Relaxed crystal structures

YBiZrO5 (R3m), relaxed in r2SCAN+rVV10:
{"group": "R3m", "cell": {"a": 3.684, "c": 26.668}, "sites": [["Zr", "3a", 0, 0, 0], ["Y", "3a", 0, 0, 0.2261], ["Bi", "3a", 0, 0, 0.7804], ["O", "3a", 0, 0, 0.0865], ["O", "3a", 0, 0, 0.9206], ["O", "3a", 0, 0, 0.3115], ["O", "3a", 0, 0, 0.6964], ["O", "3a", 0, 0, 0.5124]]}

YBiZrO4Se (R3m), relaxed in r2SCAN+rVV10:
{"group": "R3m", "cell": {"a": 3.793, "c": 29.387}, "sites": [["Zr", "3a", 0, 0, 0], ["Y", "3a", 0, 0, 0.2381], ["Bi", "3a", 0, 0, 0.7667], ["O", "3a", 0, 0, 0.075], ["O", "3a", 0, 0, 0.9264], ["O", "3a", 0, 0, 0.3133], ["O", "3a", 0, 0, 0.6891], ["Se", "3a", 0, 0, 0.5051]]}

YBiZrO4Cl2 (I4mm), relaxed in r2SCAN+rVV10:
{"group": "I4mm", "cell": {"a": 3.726, "c": 19.898}, "sites": [["Y", "2a", 0, 0, 0], ["Bi", "2a", 0, 0, 0.2511], ["Zr", "2a", 0, 0, 0.6217], ["O", "4b", 0, 0.5, 0.0617], ["O", "4b", 0, 0.5, 0.1869], ["Cl", "2a", 0, 0, 0.4346], ["Cl", "2a", 0, 0, 0.8284]]}

PbYBiZrO6 (P4bm), relaxed in r2SCAN+rVV10:
{"group": "P4bm", "cell": {"a": 5.401, "c": 10.289}, "sites": [["Pb", "2a", 0, 0, 0], ["Y", "2a", 0, 0, 0.4795], ["Bi", "2b", 0.5, 0, 0.7309], ["Zr", "2b", 0.5, 0, 0.2458], ["O", "4c", 0.2034, 0.7034, 0.1115], ["O", "4c", 0.247, 0.747, 0.6293], ["O", "4c", 0.2849, 0.7849, 0.3613]]}

YBiZrO5 (R3m), relaxed in r2SCAN+rVV10:
{"group": "R3m", "cell": {"a": 3.687, "c": 27.11}, "sites": [["Y", "3a", 0, 0, 0], ["Zr", "3a", 0, 0, 0.2259], ["Bi", "3a", 0, 0, 0.7802], ["O", "3a", 0, 0, 0.0917], ["O", "3a", 0, 0, 0.9085], ["O", "3a", 0, 0, 0.2988], ["O", "3a", 0, 0, 0.6995], ["O", "3a", 0, 0, 0.5187]]}

PbYBiZrO6 (Pc), relaxed in r2SCAN+rVV10:
{"group": "Pc", "cell": {"a": 10.27, "b": 5.394, "c": 5.398, "beta": 91.77}, "sites": [["Pb", "2a", 0, 0.2421, 0], ["Y", "2a", 0.4792, 0.2584, 0.9725], ["Bi", "2a", 0.7316, 0.2501, 0.4851], ["Zr", "2a", 0.2498, 0.2291, 0.4696], ["O", "2a", 0.0896, 0.4234, 0.3409], ["O", "2a", 0.1263, 0.0491, 0.7254], ["O", "2a", 0.3486, 0.4792, 0.6985], ["O", "2a", 0.368, 0.0254, 0.2386], ["O", "2a", 0.6254, 0.4975, 0.2308], ["O", "2a", 0.6321, 0.0032, 0.7289]]}

PbYBiZrO6 (R3), relaxed in r2SCAN+rVV10:
{"group": "R3", "cell": {"a": 5.908, "c": 14.855}, "sites": [["Pb", "3a", 0, 0, 0.008], ["Bi", "3a", 0, 0, 0.519], ["Zr", "3a", 0, 0, 0.2294], ["Y", "3a", 0, 0, 0.7382], ["O", "9b", 0.4433, 0.0188, 0.9603], ["O", "9b", 0.9644, 0.582, 0.4687]]}

PbYBiZrO6 (P2/c), relaxed in r2SCAN+rVV10:
{"group": "P2/c", "cell": {"a": 5.392, "b": 10.445, "c": 5.352, "beta": 89.73}, "sites": [["Zr", "2e", 0, 0.1103, 0.25], ["Y", "2f", 0.5, 0.881, 0.25], ["Bi", "2e", 0, 0.6486, 0.25], ["Pb", "2f", 0.5, 0.3691, 0.25], ["O", "4g", 0.2349, 0.0052, 0.0249], ["O", "4g", 0.2193, 0.2475, 0.4741], ["O", "4g", 0.2649, 0.2577, 0.9798]]}

PbYBiZrO6 (P-1), relaxed in r2SCAN+rVV10:
{"group": "P-1", "cell": {"a": 5.409, "b": 10.65, "c": 5.37, "alpha": 93.09, "beta": 90.41, "gamma": 89.32}, "sites": [["Zr", "2i", 0.9775, 0.1012, 0.2605], ["Y", "2i", 0.5235, 0.1149, 0.7559], ["Bi", "2i", 1.0054, 0.3445, 0.7261], ["Pb", "2i", 0.5163, 0.3651, 0.2505], ["O", "2i", 0.2414, 0.0195, 0.0066], ["O", "2i", 0.7675, 0.987, 0.4892], ["O", "2i", 0.2041, 0.2585, 0.41], ["O", "2i", 0.8341, 0.2296, -0.0105], ["O", "2i", 0.344, 0.2959, 0.8951], ["O", "2i", 0.7373, 0.2299, 0.4835]]}

PbYBiZrO6 (P1), relaxed in r2SCAN+rVV10:
{"group": "P1", "cell": {"a": 5.376, "b": 5.387, "c": 10.496, "alpha": 92.05, "beta": 90.25, "gamma": 89.98}, "sites": [["Pb", "1a", 0, 0, 0], ["Pb", "1a", 0.4972, 0.9894, 0.7334], ["Y", "1a", 0.4983, 0.4736, 0.4845], ["Y", "1a", 0.9887, 0.9734, 0.4846], ["Bi", "1a", 0.4844, 0.505, 0.016], ["Bi", "1a", 0.9942, 0.4881, 0.7167], ["Zr", "1a", 0.0112, 0.4673, 0.2574], ["Zr", "1a", 0.4755, 0.967, 0.2575], ["O", "1a", 0.1995, 0.7206, 0.1259], ["O", "1a", 0.2241, 0.2277, 0.3629], ["O", "1a", 0.2393, 0.7282, 0.621], ["O", "1a", 0.2452, 0.2341, 0.6215], ["O", "1a", 0.2604, 0.7289, 0.3632], ["O", "1a", 0.2971, 0.2315, 0.1271], ["O", "1a", 0.6627, 0.84, 0.0915], ["O", "1a", 0.7295, 0.2061, 0.343], ["O", "1a", 0.7454, 0.7294, 0.6147], ["O", "1a", 0.7501, 0.2359, 0.6139], ["O", "1a", 0.7558, 0.7058, 0.3432], ["O", "1a", 0.816, 0.3489, 0.0905]]}
